Relaxed point defects in SrNb2O4 (Pmm2)

Each is one defect in a periodic cell, named by the atoms that it adds and removes. Nearby atoms may have rearranged, and its site needn't be the most stable one. Unless it was free, the lattice is the bulk crystal's, which may come from another functional.

Sr in place of one O atom (Nb16O31Sr9, charge +1, atomic moments summing to 0.8 μB), loosely relaxed in r2SCAN:
56
Lattice="-5.8768 -6.2784 5.0871 5.8768 -6.2784 5.0871 -5.8768 6.2784 5.0871" pbc="T T T"
O -2.879 -1.683 2.603
O 0.079 -1.728 2.561
O -2.884 1.702 2.561
Sr -1.311 0.031 3.491
Nb 0.049 -3.083 4.287
Nb -2.897 -3.03 4.312
Nb -2.864 3.042 4.286
O 1.496 -4.472 5.103
O -4.327 -4.427 5.093
O -1.461 -4.411 5.091
O -4.321 4.423 5.082
O 1.516 -1.781 5.17
O -4.413 -1.747 5.206
O -1.384 -1.731 5.19
O -4.399 1.761 5.184
Sr -5.719 -6.281 5.792
Sr -0.1 -6.275 5.83
Sr -5.899 -0.006 6.343
Nb -7.301 -3.183 6.799
Nb -4.394 -3.179 6.847
Nb 1.521 -3.181 6.832
Nb -1.451 -3.133 6.842
Nb -7.31 3.203 6.837
Nb -4.35 3.156 6.834
O -2.897 -8.103 7.655
O 0.012 -8.012 7.669
O 0.006 -4.526 7.655
O -2.906 -4.438 7.657
O -8.776 -1.914 7.698
O -5.865 -1.888 7.742
O -2.915 -1.859 7.695
O 0.058 -1.883 7.734
O -8.759 1.934 7.703
O -5.852 1.9 7.73
O -2.896 1.871 7.68
Sr 1.439 -6.268 8.586
Sr -8.768 0.003 9.106
Sr -2.931 -6.261 9.19
Sr -2.918 0.008 9.177
Nb -2.904 -9.394 9.374
Nb 0.024 -9.369 9.391
Nb -5.794 -3.165 9.406
Nb 0.034 -3.179 9.372
Nb -2.91 -3.142 9.384
O -1.432 -10.764 10.18
O -1.447 -8.042 10.236
O -7.354 -1.838 10.184
O -4.348 -1.766 10.225
O -1.421 -1.79 10.195
O -7.234 -4.514 10.291
O -4.336 -4.472 10.3
O -1.44 -4.479 10.257
Sr -5.767 -6.263 11.433
Nb -7.307 -3.118 11.937
Nb -4.344 -3.066 11.947
O -5.805 -4.381 12.834

Sr in place of one O atom (Nb16O31Sr9, charge -3, atomic moments summing to 0.7 μB), loosely relaxed in r2SCAN:
56
Lattice="-5.8768 -6.2784 5.0871 5.8768 -6.2784 5.0871 -5.8768 6.2784 5.0871" pbc="T T T"
Sr -0.15 -0.002 0.967
O -0.014 -1.823 2.55
Sr -2.95 -0.002 3.953
Nb -0.011 -3.133 4.224
Nb -2.932 -3.166 4.279
O -4.354 -1.76 4.995
O -1.519 -1.745 4.981
O 1.503 -4.448 5.065
O 1.42 -1.744 5.07
O -4.364 1.812 5.067
O -4.404 4.533 5.116
O -4.399 -4.557 5.178
O -1.476 -4.56 5.176
Sr 0.174 -6.282 6.033
Sr -5.633 -0.013 6.068
Sr -0.234 -0.009 6.057
Nb -7.366 -3.096 6.777
Nb -4.456 -3.066 6.819
Nb 1.488 -3.093 6.773
Nb -1.42 -3.042 6.808
Nb -7.341 3.113 6.773
Nb -4.401 3.16 6.787
Sr -2.875 -5.702 7.218
O 2.937 -8.165 7.597
O -2.946 -8.075 7.645
O 0.005 -8.092 7.642
O -5.945 -4.441 7.641
O 0.047 -4.439 7.632
O 2.937 -4.419 7.597
O -2.946 -1.813 7.637
O -2.941 1.855 7.635
O -5.965 -1.738 7.71
O 0.092 -1.724 7.715
O -5.857 1.808 7.653
Sr -8.832 -0.008 9.173
Sr -2.934 -0.021 9.152
Nb -2.937 -9.353 9.313
Nb 0.016 -9.411 9.311
Nb -2.943 -3.273 9.251
Nb -8.819 -3.099 9.313
Nb -5.9 -3.124 9.3
Nb 0.016 -3.121 9.293
O -1.496 -10.728 10.151
O -1.418 -8.028 10.161
O -7.4 -4.468 10.159
O -4.501 -4.523 10.199
O -1.381 -4.526 10.187
O -4.403 -1.82 10.158
O -1.476 -1.814 10.158
O -7.356 -1.741 10.203
Sr -2.935 -6.251 10.793
Nb -4.418 -3.162 11.865
Nb -7.359 -3.115 11.877
O -2.937 -8.004 12.664
O -5.905 -4.467 12.741
O -2.939 -4.529 12.686

Nb in place of one Sr atom (Nb17O32Sr7, charge +1, atomic moments summing to 1.7 μB), loosely relaxed in r2SCAN:
56
Lattice="-5.8768 -6.2784 5.0871 5.8768 -6.2784 5.0871 -5.8768 6.2784 5.0871" pbc="T T T"
Sr -0.036 0.001 0.999
O -2.939 -1.867 2.561
O -0.018 -1.813 2.586
O -2.938 1.868 2.561
Sr -2.964 0 4.089
Nb -2.924 -3.153 4.281
Nb 0.007 -3.102 4.256
O -4.4 -4.494 5.116
O -1.431 -4.48 5.119
O 1.494 -4.411 5.114
O -4.388 -1.829 5.138
O -1.484 -1.812 5.14
O 1.517 -1.645 5.064
O -4.387 1.831 5.137
O -4.401 4.495 5.115
Sr 0.049 -6.277 6.138
Sr -5.964 0.001 6.073
Sr -0.053 0.001 6.155
Nb -4.395 -3.19 6.826
Nb -1.458 -3.184 6.829
Nb -7.337 -3.134 6.828
Nb 1.491 -3.092 6.829
Nb -7.335 3.134 6.826
Nb -4.396 3.191 6.826
O 0.052 -8.125 7.673
O -2.935 -7.933 7.72
O -2.934 -4.623 7.72
O -5.894 -4.463 7.674
O 0.053 -4.43 7.673
O -5.838 -1.86 7.686
O -2.925 -1.925 7.675
O -8.787 -1.83 7.668
O -0.014 -1.841 7.693
O -8.786 1.833 7.667
O -5.837 1.86 7.686
O -2.925 1.928 7.674
Nb -3.379 -6.278 8.95
Sr -2.975 0.001 9.131
Sr -8.789 0.001 9.205
Nb -5.871 -3.175 9.345
Nb 0.016 -9.417 9.355
Nb -2.918 -9.342 9.377
Nb -2.917 -3.213 9.377
Nb -8.801 -3.124 9.367
Nb 0.014 -3.139 9.356
O -1.483 -10.727 10.192
O -1.428 -8.092 10.226
O -4.358 -4.633 10.15
O -7.36 -4.466 10.225
O -1.428 -4.464 10.224
O -4.383 -1.867 10.2
O -7.31 -1.797 10.208
O -1.485 -1.828 10.194
Nb -4.387 -3.185 11.916
Nb -7.332 -3.095 11.916
O -5.89 -4.437 12.78

Nb in place of one Sr atom (Nb17O32Sr7, charge +3), loosely relaxed in r2SCAN:
56
Lattice="-5.8768 -6.2784 5.0871 5.8768 -6.2784 5.0871 -5.8768 6.2784 5.0871" pbc="T T T"
Sr -0.089 0.003 0.972
O -0.074 -1.829 2.544
Sr -2.949 0.002 4.002
Nb -0.01 -3.066 4.243
Nb -2.946 -3.159 4.27
O -4.453 -4.465 5.094
O -1.434 -4.465 5.091
O 1.5 -4.341 5.093
O -4.378 -1.83 5.131
O -1.512 -1.83 5.132
O -4.377 1.835 5.131
O -4.454 4.469 5.094
Sr 0.081 -6.275 6.057
Sr -5.786 0.002 6.167
Sr -0.098 0.001 6.164
Nb -4.413 -3.224 6.814
Nb -1.479 -3.225 6.814
Nb -7.361 -3.062 6.829
Nb 1.464 -3.06 6.826
Nb -7.361 3.066 6.83
Nb -4.413 3.23 6.815
O 2.93 -8.19 7.609
O 0.057 -8.108 7.63
O -5.949 -4.445 7.631
O 0.058 -4.446 7.631
O 2.931 -4.364 7.61
O -2.944 -1.988 7.681
O -5.826 -1.877 7.704
O -0.066 -1.875 7.705
O -8.823 -1.811 7.682
O -8.823 1.816 7.682
O -5.824 1.882 7.702
O -2.944 1.995 7.681
O -2.944 -7.792 7.762
O -2.937 -4.757 7.756
Sr -2.945 0.002 9.097
Sr -8.824 0.002 9.248
Nb -0.006 -9.344 9.332
Nb -2.935 -6.275 9.261
Nb -5.886 -3.21 9.331
Nb -0.007 -3.208 9.332
Nb -2.946 -9.262 9.358
Nb -2.945 -3.29 9.357
Nb -8.823 -3.114 9.356
O -1.554 -7.82 10.148
O -4.327 -4.739 10.142
O -1.545 -4.731 10.136
O -1.509 -10.622 10.18
O -4.329 -7.822 10.154
O -7.388 -4.444 10.217
O -4.379 -1.935 10.18
O -1.509 -1.931 10.181
O -7.311 -1.81 10.18
Nb -4.413 -3.215 11.914
Nb -7.355 -3.05 11.901
O -5.943 -4.399 12.792

Nb in place of one Sr atom (Nb17O32Sr7, charge -1, atomic moments summing to 3.2 μB), loosely relaxed in r2SCAN:
56
Lattice="-5.8768 -6.2784 5.0871 5.8768 -6.2784 5.0871 -5.8768 6.2784 5.0871" pbc="T T T"
O -0.013 -1.87 2.595
O -2.937 -1.832 2.579
O -2.936 1.839 2.578
Sr -2.939 0.003 4.142
Nb 0.002 -3.164 4.255
Nb -2.934 -3.14 4.276
O -4.395 -4.487 5.128
O -1.468 -4.493 5.128
O 1.484 -4.487 5.12
O -4.41 -1.795 5.113
O -1.462 -1.803 5.118
O 1.478 -1.805 5.071
O -4.41 1.8 5.114
O -4.397 4.49 5.128
Sr -6.062 0.002 5.985
Sr -5.847 -6.276 6.186
Sr -0.021 -6.276 6.177
Nb -7.352 -3.139 6.82
Nb -4.406 -3.122 6.821
Nb -1.461 -3.139 6.825
Nb 1.489 -3.131 6.816
Nb -7.355 3.143 6.821
Nb -4.402 3.126 6.822
O -2.947 -8.101 7.677
O 0.019 -8.132 7.684
O -5.89 -4.406 7.683
O -2.946 -4.449 7.677
O 0.021 -4.423 7.684
O -8.81 -1.833 7.656
O -5.884 -1.803 7.66
O -2.924 -1.845 7.656
O 0.013 -1.816 7.666
O -8.809 1.835 7.657
O -5.883 1.808 7.661
O -2.924 1.847 7.657
Nb -3.484 -6.276 8.823
Sr -8.817 0.001 9.2
Sr -2.944 0.001 9.174
Nb 0.01 -9.441 9.349
Nb -5.876 -3.11 9.34
Nb 0.009 -3.111 9.347
Nb -2.924 -9.408 9.359
Nb -8.81 -3.133 9.365
Nb -2.924 -3.143 9.36
O -1.47 -10.775 10.205
O -1.446 -8.15 10.21
O -7.337 -4.471 10.204
O -4.398 -4.468 10.159
O -1.444 -4.402 10.21
O -7.346 -1.781 10.218
O -4.395 -1.788 10.207
O -1.471 -1.778 10.207
Sr -5.779 -6.276 11.142
Nb -7.341 -3.137 11.913
Nb -4.384 -3.143 11.905
O -5.862 -4.457 12.754

Nb in place of one Sr atom (Nb17O32Sr7, charge -3), loosely relaxed in r2SCAN:
56
Lattice="-5.8768 -6.2784 5.0871 5.8768 -6.2784 5.0871 -5.8768 6.2784 5.0871" pbc="T T T"
Nb -0.146 0.001 1.993
O 0.014 -1.925 2.584
Sr -2.821 0.001 3.93
Nb 0.011 -3.21 4.27
Nb -2.939 -3.129 4.255
Nb -2.94 3.132 4.257
O -1.518 -4.512 5.127
O 1.518 -4.523 5.135
O -4.446 -4.311 5.133
O -1.45 -1.828 5.093
O 1.447 -1.822 5.102
O -4.373 -1.708 5.074
O -4.373 1.711 5.075
O -4.447 4.314 5.133
Sr -0.011 -6.277 6.016
Sr -5.901 0.002 6.041
Sr -0.023 0.001 6.011
Nb -1.474 -3.125 6.811
Nb 1.473 -3.125 6.813
Nb -7.364 -3.044 6.812
Nb -4.386 -3.037 6.804
Nb -7.365 3.045 6.812
Nb -4.385 3.04 6.804
O -2.943 -8.182 7.617
O 2.944 -8.182 7.619
O -0.002 -8.079 7.639
O -0.001 -4.477 7.64
O -2.942 -4.372 7.617
O 2.944 -4.372 7.62
O -5.862 -4.351 7.671
O -8.859 -1.783 7.692
O -5.878 -1.751 7.685
O -2.896 -1.775 7.688
O 0.001 -1.832 7.685
O -8.858 1.784 7.692
O -5.876 1.754 7.685
O -2.895 1.776 7.689
Sr -3.164 -6.277 8.99
Nb -0.004 -9.336 9.334
Nb -0.004 -3.219 9.334
Nb -2.937 -9.418 9.354
Nb -5.867 -3.066 9.356
Nb -2.938 -3.137 9.355
Sr -9.243 0.001 9.418
Sr -2.592 0.001 9.432
O -1.412 -10.627 10.221
O -1.517 -8.004 10.166
O -1.515 -4.551 10.164
O -4.43 -4.455 10.188
O -7.327 -4.448 10.179
O -1.414 -1.927 10.222
O -7.396 -1.764 10.217
O -4.36 -1.754 10.221
Nb -7.352 -3.152 11.899
Nb -4.403 -3.152 11.9
O -5.875 -4.444 12.772

Nb in place of one Sr atom (Nb17O32Sr7, charge +2, atomic moments summing to 0.9 μB), loosely relaxed in r2SCAN:
56
Lattice="-5.8768 -6.2784 5.0871 5.8768 -6.2784 5.0871 -5.8768 6.2784 5.0871" pbc="T T T"
Sr -0.075 0.003 0.981
O -0.055 -1.826 2.554
Sr -2.945 0.002 4.035
Nb -0.008 -3.085 4.246
Nb -2.945 -3.153 4.269
O -4.442 -4.47 5.099
O -1.443 -4.469 5.097
O 1.491 -4.379 5.095
O -4.386 -1.821 5.129
O -1.501 -1.822 5.13
O -4.385 1.825 5.129
O -4.443 4.475 5.098
Sr 0.058 -6.276 6.076
Sr -5.845 0.002 6.138
Sr -0.045 0.002 6.14
Nb -4.414 -3.203 6.815
Nb -1.478 -3.204 6.816
Nb -7.359 -3.082 6.822
Nb 1.466 -3.08 6.822
Nb -7.358 3.085 6.821
Nb -4.417 3.207 6.814
O 2.932 -8.168 7.619
O 0.041 -8.107 7.642
O -5.93 -4.447 7.642
O 0.042 -4.445 7.642
O 2.933 -4.385 7.62
O -2.933 -7.859 7.743
O -2.931 -4.694 7.742
O -2.944 -1.959 7.676
O -5.836 -1.862 7.694
O -0.055 -1.862 7.696
O -8.821 -1.82 7.674
O -8.82 1.824 7.674
O -5.835 1.865 7.694
O -2.944 1.964 7.674
Sr -2.953 0.003 9.104
Nb -2.944 -6.276 9.18
Sr -8.822 0.002 9.226
Nb -0.004 -9.364 9.336
Nb -5.885 -3.19 9.335
Nb -0.004 -3.189 9.337
Nb -2.946 -9.3 9.363
Nb -2.946 -3.252 9.363
Nb -8.822 -3.12 9.357
O -1.503 -10.659 10.181
O -4.352 -7.902 10.17
O -1.538 -7.902 10.169
O -4.349 -4.653 10.168
O -1.536 -4.65 10.165
O -7.378 -4.453 10.216
O -4.387 -1.894 10.182
O -1.504 -1.893 10.182
O -7.322 -1.805 10.187
Nb -4.411 -3.195 11.909
Nb -7.353 -3.071 11.903
O -5.931 -4.414 12.783

Nb in place of one Sr atom (Nb17O32Sr7, charge -2, atomic moments summing to 2.5 μB), loosely relaxed in r2SCAN:
56
Lattice="-5.8768 -6.2784 5.0871 5.8768 -6.2784 5.0871 -5.8768 6.2784 5.0871" pbc="T T T"
O -0.003 -1.881 2.607
O -2.944 -1.824 2.586
O -2.943 1.827 2.587
Sr -2.945 0.002 4.164
Nb -0.005 -3.174 4.263
Nb 2.936 -3.177 4.282
Nb -2.942 -3.126 4.284
Nb -2.944 3.131 4.283
O -4.403 -4.462 5.148
O -1.485 -4.466 5.147
O 1.456 -4.515 5.141
O 1.482 -1.872 5.098
O -4.441 -1.768 5.105
O -1.445 -1.769 5.106
O -4.439 1.771 5.106
O -4.402 4.468 5.148
Sr -6.096 0.002 5.973
Sr -5.818 -6.276 6.223
Sr -0.069 -6.276 6.219
Nb -7.361 -3.139 6.823
Nb -4.427 -3.076 6.82
Nb -1.463 -3.079 6.821
Nb 1.473 -3.139 6.822
Nb -7.359 3.142 6.824
Nb -4.429 3.08 6.819
O -2.947 -8.208 7.655
O -0.01 -8.156 7.696
O -5.879 -4.393 7.696
O -0.009 -4.395 7.696
O -2.946 -4.346 7.655
O -8.821 -1.825 7.665
O -5.917 -1.777 7.668
O -2.943 -1.785 7.655
O 0.025 -1.779 7.667
O -8.821 1.83 7.666
O -5.916 1.779 7.669
O -2.943 1.79 7.655
Nb -2.978 -6.276 8.458
Sr -2.948 0.003 9.228
Sr -8.826 0.003 9.259
Nb -0.005 -9.451 9.351
Nb -5.881 -3.1 9.352
Nb -2.943 -3.097 9.368
Nb -0.003 -3.101 9.352
O -1.465 -10.795 10.225
O -1.49 -8.151 10.191
O -7.322 -4.505 10.192
O -4.393 -4.404 10.186
O -1.489 -4.401 10.19
O -7.363 -1.809 10.236
O -4.422 -1.758 10.227
O -1.467 -1.758 10.226
Sr -5.666 -6.276 11.062
Nb -7.338 -3.196 11.909
Nb -4.406 -3.136 11.908
O -5.85 -4.496 12.754

Nb in place of one O atom (Nb17O31Sr8, charge +1), loosely relaxed in r2SCAN:
56
Lattice="-5.8768 -6.2784 5.0871 5.8768 -6.2784 5.0871 -5.8768 6.2784 5.0871" pbc="T T T"
Sr -0.106 -0.027 1.015
O -2.937 -1.847 2.55
O -0.02 -1.814 2.607
O -2.936 1.848 2.566
Sr -2.942 0.021 4.068
Nb -2.937 -3.133 4.244
Nb -0.004 -3.127 4.264
O 1.473 -4.453 5.105
O -4.373 -1.774 5.07
O -1.502 -1.774 5.071
O 1.428 -1.805 5.147
O -4.379 1.837 5.144
O -4.4 4.513 5.124
O -4.338 -4.537 5.172
O -1.537 -4.537 5.172
Sr 0.11 -6.304 6.101
Sr -5.764 0.034 6.144
Sr -0.108 0.036 6.14
Nb -2.937 -5.111 6.815
Nb -7.355 -3.137 6.824
Nb 1.481 -3.136 6.822
Nb -4.451 -3.04 6.83
Nb -1.424 -3.039 6.832
Nb -7.348 3.147 6.813
Nb -4.393 3.205 6.842
O -2.938 -1.785 7.633
O 0.021 -8.092 7.694
O -2.938 -7.979 7.727
O -5.869 -4.418 7.674
O -0.004 -4.418 7.674
O -5.941 -1.784 7.741
O 0.065 -1.786 7.739
O -5.863 1.862 7.692
O -2.936 1.905 7.666
Sr -8.822 -0.04 9.033
Sr -2.94 0.012 9.178
Nb -2.937 -3.184 9.305
Nb -2.936 -9.379 9.367
Nb 0.007 -9.405 9.351
Nb -8.813 -3.115 9.368
Nb -5.888 -3.124 9.363
Nb 0.015 -3.125 9.365
Sr -2.935 -6.311 9.728
O -1.469 -10.732 10.191
O -1.424 -8.084 10.238
O -4.447 -4.474 10.224
O -1.424 -4.475 10.222
O -7.369 -4.441 10.228
O -7.351 -1.763 10.211
O -4.399 -1.815 10.185
O -1.476 -1.815 10.185
Nb -7.358 -3.073 11.928
Nb -4.404 -3.132 11.9
O -2.937 -8.129 12.699
O -2.936 -4.435 12.708
O -5.889 -4.417 12.778

Nb in place of one O atom (Nb17O31Sr8, charge +3), loosely relaxed in r2SCAN:
56
Lattice="-5.8768 -6.2784 5.0871 5.8768 -6.2784 5.0871 -5.8768 6.2784 5.0871" pbc="T T T"
Sr -0.523 -0.006 1.235
O -2.969 -1.883 2.59
O -2.977 1.916 2.644
O -0.097 -1.845 2.696
Sr -2.814 0.001 4.126
Nb -2.969 -3.32 4.25
Nb -0.034 -3.203 4.277
Nb 2.901 -3.115 4.289
O 1.464 -4.478 5.12
O -4.367 -1.967 5.123
O 1.382 -1.836 5.144
O -4.382 2.005 5.133
O -1.516 -4.731 5.211
O -1.538 -1.942 5.165
Sr -5.667 0.016 5.763
Nb -3.344 -5.719 5.883
Sr -0.047 0.013 6.197
Sr 0.23 -6.307 6.306
Nb -4.5 -3.251 6.844
Nb -1.491 -3.238 6.839
Nb -7.403 -3.115 6.834
Nb 1.433 -3.122 6.846
Nb -7.381 3.131 6.81
Nb -4.432 3.287 6.856
O -2.973 -1.971 7.603
O -5.903 -1.777 7.624
O -5.866 1.805 7.618
O -2.982 1.952 7.615
O -2.946 -8.013 7.735
O -2.998 -4.665 7.651
O -0.102 -1.862 7.654
O 0.029 -8.129 7.782
O -6.001 -4.411 7.784
O 0.012 -4.422 7.78
Sr -7.493 -0.017 8.357
Sr -3.016 -0.009 8.985
Nb -0.036 -9.497 9.364
Nb -2.978 -3.188 9.366
Nb -5.92 -3.079 9.387
Nb -0.03 -3.033 9.372
Nb -8.844 -2.936 9.391
Sr -3.002 -6.313 9.457
O -1.561 -10.747 10.185
O -1.455 -8.091 10.226
O -4.475 -4.457 10.226
O -1.449 -4.46 10.206
O -7.419 -4.343 10.239
O -4.389 -1.82 10.195
O -1.579 -1.808 10.172
O -7.313 -1.647 10.26
O -10.205 -1.264 10.4
Nb -4.426 -3.162 11.927
Nb -7.375 -3.042 11.938
O -2.998 -8.052 12.693
O -2.953 -4.483 12.655
O -5.957 -4.416 12.761

Nb in place of one O atom (Nb17O31Sr8, charge +5), loosely relaxed in r2SCAN:
56
Lattice="-5.8768 -6.2784 5.0871 5.8768 -6.2784 5.0871 -5.8768 6.2784 5.0871" pbc="T T T"
Sr -0.263 -0.003 1.033
O -2.999 -1.912 2.608
O -0.13 -1.845 2.649
O -2.986 1.939 2.615
Sr -2.719 0.003 4.041
Nb -3.01 -3.302 4.285
Nb -0.057 -3.202 4.274
O 1.478 -4.425 5.093
O -4.363 -1.918 5.12
O 1.34 -1.837 5.147
O -4.37 1.978 5.125
O -1.613 -4.777 5.189
O -1.555 -1.979 5.158
O -4.406 4.676 5.198
Sr -5.627 0.017 5.764
Sr -0.124 0.023 6.23
Sr 0.399 -6.265 6.318
Nb -2.863 -6.217 6.266
Nb -4.468 -3.247 6.824
Nb -7.393 -3.116 6.821
Nb 1.429 -3.109 6.848
Nb -7.409 3.134 6.826
Nb -4.461 3.264 6.839
Nb -1.519 -3.282 6.855
O -2.98 -1.998 7.62
O -0.119 -1.898 7.647
O -5.891 -1.799 7.615
O -5.892 1.819 7.628
O -2.976 2.012 7.634
O -3.008 -7.81 7.669
O -3.018 -4.709 7.671
O -5.987 -4.407 7.73
O 0.004 -8.085 7.753
O 0.027 -4.416 7.769
Sr -7.515 -0.001 8.297
Sr -2.983 0.012 8.975
Nb -0.064 -9.414 9.349
Nb -2.997 -9.335 9.377
Nb -2.987 -3.189 9.383
Nb -5.931 -3.056 9.366
Nb -0.028 -3.062 9.375
Nb -8.867 -2.96 9.385
Sr -3.042 -6.264 9.664
O -1.546 -10.693 10.165
O -1.476 -8.058 10.237
O -4.524 -4.423 10.236
O -1.46 -4.447 10.225
O -7.422 -4.298 10.237
O -4.393 -1.819 10.177
O -1.57 -1.825 10.176
O -7.433 -1.507 10.286
Nb -4.46 -3.143 11.933
Nb -7.393 -2.985 11.923
O -3.011 -8.07 12.684
O -3.023 -4.472 12.7
O -5.991 -4.361 12.778

Nb in place of one O atom (Nb17O31Sr8, charge -1, atomic moments summing to 1.3 μB), loosely relaxed in r2SCAN:
56
Lattice="-5.8768 -6.2784 5.0871 5.8768 -6.2784 5.0871 -5.8768 6.2784 5.0871" pbc="T T T"
Sr -0.04 -0.026 1.082
O -0.005 -1.865 2.593
O -2.938 1.837 2.561
Sr -2.941 0.004 4.069
Nb -2.939 -3.137 4.232
Nb -0.002 -3.162 4.252
Nb 2.939 -3.162 4.265
O -4.391 -1.77 5.031
O -1.488 -1.771 5.035
O -4.378 -4.528 5.117
O -1.499 -4.533 5.114
O 1.469 -4.491 5.114
O 1.446 -1.832 5.108
O -4.391 1.789 5.117
O -4.389 4.487 5.14
Sr -5.831 -0.003 6.097
Sr -0.045 -0.002 6.096
Sr 0.043 -6.304 6.173
Nb -2.939 -5.094 6.84
Nb -7.371 -3.13 6.814
Nb 1.493 -3.128 6.814
Nb -4.463 -3.038 6.814
Nb -1.415 -3.042 6.816
Nb -7.352 3.129 6.797
Nb -4.398 3.126 6.827
O 2.938 -8.121 7.618
O -2.939 -1.789 7.628
O -2.939 -8.142 7.684
O 0.003 -8.144 7.679
O -5.935 -4.389 7.662
O 0.06 -4.388 7.666
O -5.976 -1.761 7.747
O 0.097 -1.762 7.745
O -5.881 1.81 7.673
O -2.937 1.809 7.656
Sr -8.822 -0.036 9.052
Sr -2.942 -0.033 9.223
Nb 0.001 -9.44 9.338
Nb -2.939 -3.195 9.286
Nb -8.814 -3.137 9.364
Nb -5.89 -3.127 9.352
Nb 0.016 -3.127 9.354
Sr -2.939 -6.318 9.508
O -1.467 -10.771 10.2
O -1.445 -8.11 10.197
O -7.359 -4.49 10.201
O -4.436 -4.485 10.212
O -1.436 -4.484 10.209
O -7.364 -1.79 10.227
O -4.42 -1.812 10.194
O -1.457 -1.811 10.194
Nb -7.357 -3.152 11.914
Nb -4.402 -3.151 11.883
O -2.937 -8.125 12.71
O -2.937 -4.445 12.702
O -5.873 -4.469 12.76

Nb in place of one O atom (Nb17O31Sr8, charge -3), loosely relaxed in r2SCAN:
56
Lattice="-5.8768 -6.2784 5.0871 5.8768 -6.2784 5.0871 -5.8768 6.2784 5.0871" pbc="T T T"
Sr -0.023 -0.007 1.138
O 0 -1.881 2.594
O -2.942 1.821 2.558
Sr -2.944 0.002 4.074
Nb 0.001 -3.174 4.247
Nb -2.933 -3.138 4.236
Nb 2.94 -3.166 4.256
O -4.391 -1.778 5.034
O -1.483 -1.77 5.032
O -4.38 -4.531 5.115
O -1.478 -4.541 5.094
O 1.473 -4.501 5.111
O 1.45 -1.828 5.095
O -4.392 1.781 5.111
O -4.384 4.499 5.152
Sr -5.848 -0.013 6.06
Sr -0.029 -0.009 6.065
Sr 0.042 -6.294 6.218
Nb -7.39 -3.118 6.812
Nb -4.466 -3.052 6.84
Nb 1.506 -3.117 6.809
Nb -1.411 -3.039 6.829
Nb -7.35 3.124 6.79
Nb -4.392 3.114 6.821
Nb -2.922 -5.065 6.867
O 2.938 -8.123 7.617
O -2.944 -1.78 7.635
O -0.005 -8.158 7.684
O -2.94 -8.146 7.679
O -5.974 -4.374 7.678
O 0.08 -4.372 7.672
O -6.004 -1.734 7.743
O 0.124 -1.726 7.744
O -5.884 1.791 7.665
O -2.938 1.781 7.659
Sr -8.823 -0.033 9.066
Nb -2.941 -3.233 9.242
Nb 0.005 -9.451 9.337
Nb -5.908 -3.112 9.35
Nb 0.028 -3.11 9.345
Sr -2.938 -0.051 9.26
Nb -8.816 -3.133 9.358
Sr -2.951 -6.303 9.464
O -1.468 -10.78 10.199
O -1.448 -8.107 10.183
O -7.365 -4.5 10.202
O -4.446 -4.48 10.212
O -1.43 -4.479 10.201
O -7.372 -1.776 10.242
O -4.426 -1.81 10.198
O -1.448 -1.805 10.2
Nb -7.362 -3.163 11.912
Nb -4.407 -3.156 11.881
O -2.941 -8.093 12.702
O -2.935 -4.445 12.706
O -5.872 -4.49 12.761

Nb in place of one O atom (Nb17O31Sr8, charge +2, atomic moments summing to 0.8 μB), loosely relaxed in r2SCAN:
56
Lattice="-5.8768 -6.2784 5.0871 5.8768 -6.2784 5.0871 -5.8768 6.2784 5.0871" pbc="T T T"
Sr -0.407 -0.059 1.179
O -2.968 1.889 2.633
O -0.061 -1.866 2.66
Sr -2.836 0.022 4.132
Nb -2.952 -3.198 4.236
Nb -0.019 -3.185 4.279
Nb 2.911 -3.139 4.296
O 1.453 -4.491 5.143
O -4.37 -1.867 5.122
O 1.416 -1.833 5.139
O -4.385 1.902 5.117
O -1.498 -4.63 5.205
O -1.493 -1.866 5.169
O -4.458 4.64 5.204
Nb -3.474 -5.362 5.745
Sr -5.738 0.016 5.808
Sr -0.014 0.009 6.195
Sr 0.146 -6.313 6.303
Nb -7.404 -3.122 6.838
Nb 1.448 -3.132 6.85
Nb -7.379 3.116 6.813
Nb -4.424 3.193 6.843
Nb -1.472 -3.17 6.854
Nb -4.49 -3.132 6.874
O 2.913 -8.121 7.636
O -2.968 -4.555 7.646
O -2.938 -1.892 7.635
O -5.891 1.768 7.649
O -2.964 1.887 7.645
O -2.96 -8.087 7.712
O -5.944 -4.404 7.747
O -0.008 -4.423 7.748
O -0.057 -1.85 7.678
O -5.943 -1.744 7.658
O 0.01 -8.137 7.77
Sr -7.541 -0.038 8.425
Sr -3.015 -0.002 9.086
Sr -3.013 -6.317 9.323
Nb -0.011 -9.485 9.384
Nb -2.976 -3.163 9.376
Nb -5.918 -3.095 9.394
Nb -0.017 -3.076 9.378
Nb -8.852 -3.007 9.4
O -1.535 -10.76 10.218
O -1.473 -8.09 10.222
O -4.457 -4.466 10.222
O -1.48 -4.481 10.197
O -7.393 -4.395 10.235
O -4.408 -1.808 10.22
O -1.558 -1.818 10.196
O -7.334 -1.705 10.269
Nb -4.425 -3.156 11.929
Nb -7.376 -3.092 11.944
O -3.003 -8.073 12.72
O -2.967 -4.467 12.708
O -5.921 -4.431 12.781
